Relaxed structures: Fm-3m TiN(100) on I4/mmm ZrAl3(001)

9 cells of TiN(100) on 5 of ZrAl3(001), with [01-1] along [2-10]; the film is strained by −0.5% and −0.5% in the plane and +0.4% along its normal. The learned potential PET-MAD placed the film on the substrate, for up to three pairs of terminations. DFT then relaxed up to 6 Å on each side of the interface, with the rest of the substrate held and the rest of the film rigid, and the same atoms of each slab alone.

The strained slab of Fm-3m TiN(100) alone (54 N and 54 Ti atoms), relaxed in r2SCAN+rVV10:
108
Lattice="3.994 7.988 0 -7.988 3.994 0 0 0 24" pbc="T T F"
N -1.285 2.527 6.681
N -3.948 3.858 6.681
N -6.61 5.189 6.681
N 0.046 5.189 6.681
N -2.616 6.521 6.681
N -5.279 7.852 6.681
N 1.377 7.852 6.681
N -1.285 9.183 6.681
N -3.948 10.515 6.681
Ti -0.619 0.53 6.855
Ti -3.282 1.861 6.855
Ti -5.945 3.193 6.855
Ti 0.712 3.193 6.855
Ti -1.951 4.524 6.855
Ti -4.613 5.855 6.855
Ti 2.043 5.855 6.855
Ti -0.619 7.186 6.855
Ti -3.282 8.518 6.855
N -0.619 0.53 8.825
N -3.282 1.861 8.825
N -5.944 3.193 8.825
N 0.712 3.193 8.825
N -1.95 4.524 8.825
N -4.614 5.855 8.825
N 2.043 5.855 8.825
N -0.619 7.187 8.825
N -3.282 8.518 8.825
Ti -1.285 2.527 8.889
Ti -3.947 3.859 8.889
Ti -6.61 5.189 8.889
Ti 0.046 5.19 8.889
Ti -2.617 6.521 8.889
Ti -5.278 7.853 8.889
Ti 1.378 7.852 8.889
Ti -1.285 9.184 8.889
Ti -3.948 10.515 8.889
Ti -0.619 0.53 10.932
Ti -3.282 1.861 10.932
Ti -5.945 3.193 10.932
Ti 0.712 3.193 10.932
Ti -1.951 4.524 10.932
Ti -4.613 5.855 10.932
Ti 2.044 5.855 10.932
Ti -0.619 7.186 10.932
Ti -3.282 8.518 10.932
N -1.285 2.527 10.981
N -3.948 3.858 10.981
N -6.61 5.19 10.981
N 0.046 5.19 10.981
N -2.616 6.521 10.981
N -5.279 7.852 10.981
N 1.378 7.852 10.981
N -1.285 9.184 10.981
N -3.948 10.515 10.981
N -0.618 0.529 13.047
N -3.281 1.86 13.047
N -5.943 3.192 13.047
N 0.713 3.192 13.047
N -1.949 4.523 13.047
N -4.612 5.854 13.047
N 2.045 5.854 13.047
N -0.618 7.186 13.047
N -3.281 8.517 13.047
Ti -1.286 2.528 13.077
Ti -3.948 3.859 13.077
Ti -6.611 5.19 13.077
Ti 0.046 5.19 13.077
Ti -2.617 6.522 13.077
Ti -5.28 7.853 13.077
Ti 1.377 7.853 13.077
Ti -1.286 9.184 13.077
Ti -3.948 10.516 13.077
Ti -0.62 0.529 15.161
Ti -3.282 1.86 15.161
N -1.284 2.525 15.181
Ti -5.945 3.192 15.161
Ti 0.712 3.192 15.161
N -3.946 3.857 15.181
Ti -1.951 4.523 15.161
N -6.609 5.188 15.181
N 0.048 5.188 15.181
Ti -4.614 5.854 15.161
Ti 2.043 5.854 15.161
N -2.615 6.519 15.181
Ti -0.62 7.186 15.161
N -5.278 7.851 15.181
N 1.379 7.851 15.181
Ti -3.282 8.517 15.161
N -1.284 9.182 15.181
N -3.946 10.513 15.181
Ti -1.284 2.526 17.167
Ti -3.947 3.857 17.167
Ti -6.609 5.188 17.167
Ti 0.048 5.188 17.167
Ti -2.615 6.52 17.167
Ti -5.278 7.851 17.167
Ti 1.379 7.851 17.167
Ti -1.284 9.182 17.167
Ti -3.947 10.514 17.167
N -0.618 0.53 17.355
N -3.28 1.862 17.355
N -5.943 3.193 17.355
N 0.714 3.193 17.355
N -1.949 4.524 17.355
N -4.612 5.856 17.355
N 2.045 5.856 17.355
N -0.618 7.187 17.355
N -3.28 8.518 17.355

The interface (60 Al, 54 N, 54 Ti and 20 Zr atoms), relaxed in r2SCAN+rVV10:
188
Lattice="3.994 7.988 0 -7.988 3.994 0 0 0 43.2" pbc="T T F"
Al -2 1.998 7.61
Al -5.994 5.992 7.61
Al -2 5.992 7.61
Al 1.994 5.992 7.61
Al -2 9.986 7.61
Zr -3.996 3.992 7.782
Zr -0.002 3.992 7.782
Zr -3.996 7.986 7.782
Zr -0.002 7.986 7.782
Zr 3.993 7.986 7.782
Al -3.994 1.996 9.737
Al 0 1.996 9.737
Al -5.99 3.995 9.737
Al -1.996 3.995 9.737
Al -3.994 5.99 9.737
Al 0 5.99 9.737
Al -5.99 7.989 9.737
Al -1.996 7.989 9.737
Al 1.998 7.989 9.737
Al -3.994 9.984 9.737
Zr -7.984 3.992 11.753
Zr -3.99 3.992 11.753
Zr 0.004 3.992 11.753
Zr -3.99 7.986 11.753
Zr 0.004 7.986 11.753
Al -1.994 1.995 11.922
Al -5.988 5.989 11.922
Al -1.994 5.989 11.922
Al 2 5.989 11.922
Al -1.994 9.983 11.922
Al -3.994 1.997 14.012
Al 0 1.997 14.012
Al -5.991 3.994 14.012
Al -1.997 3.994 14.012
Al 1.997 3.994 14.012
Al -3.994 5.991 14.012
Al 0 5.991 14.012
Al -1.997 7.988 14.012
Al 1.997 7.988 14.012
Al -3.994 9.985 14.012
Al 0 0 16.153
Al -3.994 3.994 16.153
Al 0 3.994 16.153
Al -3.994 7.988 16.153
Al 0 7.988 16.153
Zr -1.997 1.997 16.265
Zr -5.991 5.991 16.265
Zr -1.997 5.991 16.265
Zr 1.997 5.991 16.265
Zr -1.997 9.985 16.265
Al -3.953 1.994 18.331
Al -0.039 1.995 18.332
Al -5.99 3.992 18.278
Al -1.996 3.952 18.332
Al 1.986 3.99 18.273
Al -3.991 5.977 18.273
Al 0.001 5.989 18.279
Al -1.985 7.988 18.272
Al 1.999 8.026 18.332
Al -3.995 9.994 18.273
Zr -6.01 5.976 20.302
Zr -1.985 5.964 20.301
Zr 1.99 6.009 20.302
Al -3.992 7.984 20.343
Zr -1.974 9.991 20.299
Al -3.997 3.997 20.418
Al 0.011 3.995 20.422
Al -0.007 7.978 20.416
Al -3.986 11.97 20.42
Zr -1.995 1.992 20.696
Al -5.985 3.986 22.444
Al 0.001 5.987 22.442
Al -4.135 6.078 22.375
Al -2.086 7.839 22.37
Al -5.898 8.129 22.377
Al -3.844 9.887 22.373
Al 0.126 2.342 22.808
Al -2.361 4.101 22.811
Al 2.362 7.857 22.811
Al -0.114 9.61 22.811
N 0.012 2.601 24.835
N -2.612 3.981 24.837
N 2.626 7.966 24.838
N 0.004 9.345 24.838
Ti -1.989 1.979 24.986
Ti -4.698 3.381 25.003
Ti -7.272 4.57 25
Ti -0.586 4.687 25.001
N -5.327 5.322 25.027
N 1.354 5.316 25.026
Ti -3.317 6.029 25.026
N -1.339 6.63 25.026
Ti -5.926 7.3 25.025
Ti 0.603 7.26 25.003
Ti -2.045 8.639 25.026
Ti -4.656 9.91 25.026
N -2.646 10.617 25.026
N -3.986 7.97 25.082
N -1.989 1.978 27.022
Ti 0.012 2.621 27.062
N -4.638 3.313 27.061
Ti -2.631 3.98 27.062
N -7.328 4.638 27.06
N -0.655 4.627 27.06
Ti -5.327 5.28 27.112
Ti 1.312 5.316 27.111
N -3.321 5.976 27.081
Ti -1.296 6.628 27.111
N -5.979 7.304 27.08
N 0.671 7.317 27.061
Ti -3.986 7.969 27.139
Ti 2.647 7.965 27.062
N -1.993 8.635 27.081
Ti 0.003 9.324 27.062
N -4.652 9.962 27.08
Ti -2.646 10.659 27.112
Ti -1.989 1.978 29.155
N 0.007 2.643 29.194
Ti -4.645 3.308 29.186
N -2.654 3.973 29.194
Ti -7.321 4.641 29.186
Ti -0.658 4.634 29.186
N -5.318 5.306 29.219
N 1.34 5.306 29.219
Ti -3.321 5.967 29.196
N -1.323 6.637 29.219
Ti -5.987 7.304 29.196
Ti 0.675 7.309 29.186
N -3.986 7.969 29.235
N 2.671 7.97 29.195
Ti -1.984 8.633 29.196
N 0.01 9.3 29.195
Ti -4.65 9.97 29.196
N -2.654 10.631 29.219
N -1.987 1.977 31.289
Ti 0.008 2.644 31.319
N -4.65 3.308 31.289
Ti -2.655 3.976 31.319
N -7.312 4.64 31.289
N -0.656 4.64 31.289
Ti -5.317 5.307 31.319
Ti 1.339 5.307 31.319
N -3.318 5.971 31.289
Ti -1.323 6.638 31.319
N -5.981 7.302 31.289
N 0.676 7.302 31.289
Ti -3.986 7.97 31.319
Ti 2.671 7.97 31.319
N -1.987 8.634 31.289
Ti 0.008 9.301 31.319
N -4.65 9.965 31.289
Ti -2.655 10.632 31.319
Ti -1.989 1.977 33.403
N 0.01 2.642 33.423
Ti -4.652 3.308 33.403
N -2.653 3.974 33.423
Ti -7.314 4.64 33.403
Ti -0.658 4.64 33.403
N -5.315 5.305 33.423
N 1.341 5.305 33.423
Ti -3.32 5.971 33.403
N -1.321 6.636 33.423
Ti -5.983 7.302 33.403
Ti 0.674 7.302 33.403
N -3.984 7.967 33.423
N 2.673 7.967 33.423
Ti -1.989 8.634 33.403
N 0.01 9.299 33.423
Ti -4.652 9.965 33.403
N -2.653 10.63 33.423
Ti 0.01 2.643 35.41
Ti -2.653 3.974 35.41
Ti -5.316 5.305 35.41
Ti 1.341 5.305 35.41
Ti -1.322 6.637 35.41
Ti -3.984 7.968 35.41
Ti 2.672 7.968 35.41
Ti 0.01 9.299 35.41
Ti -2.653 10.63 35.41
N -1.987 1.978 35.597
N -4.649 3.31 35.597
N -7.312 4.641 35.597
N -0.655 4.641 35.597
N -3.318 5.972 35.597
N -5.981 7.304 35.597
N 0.676 7.304 35.597
N -1.987 8.635 35.597
N -4.649 9.966 35.597
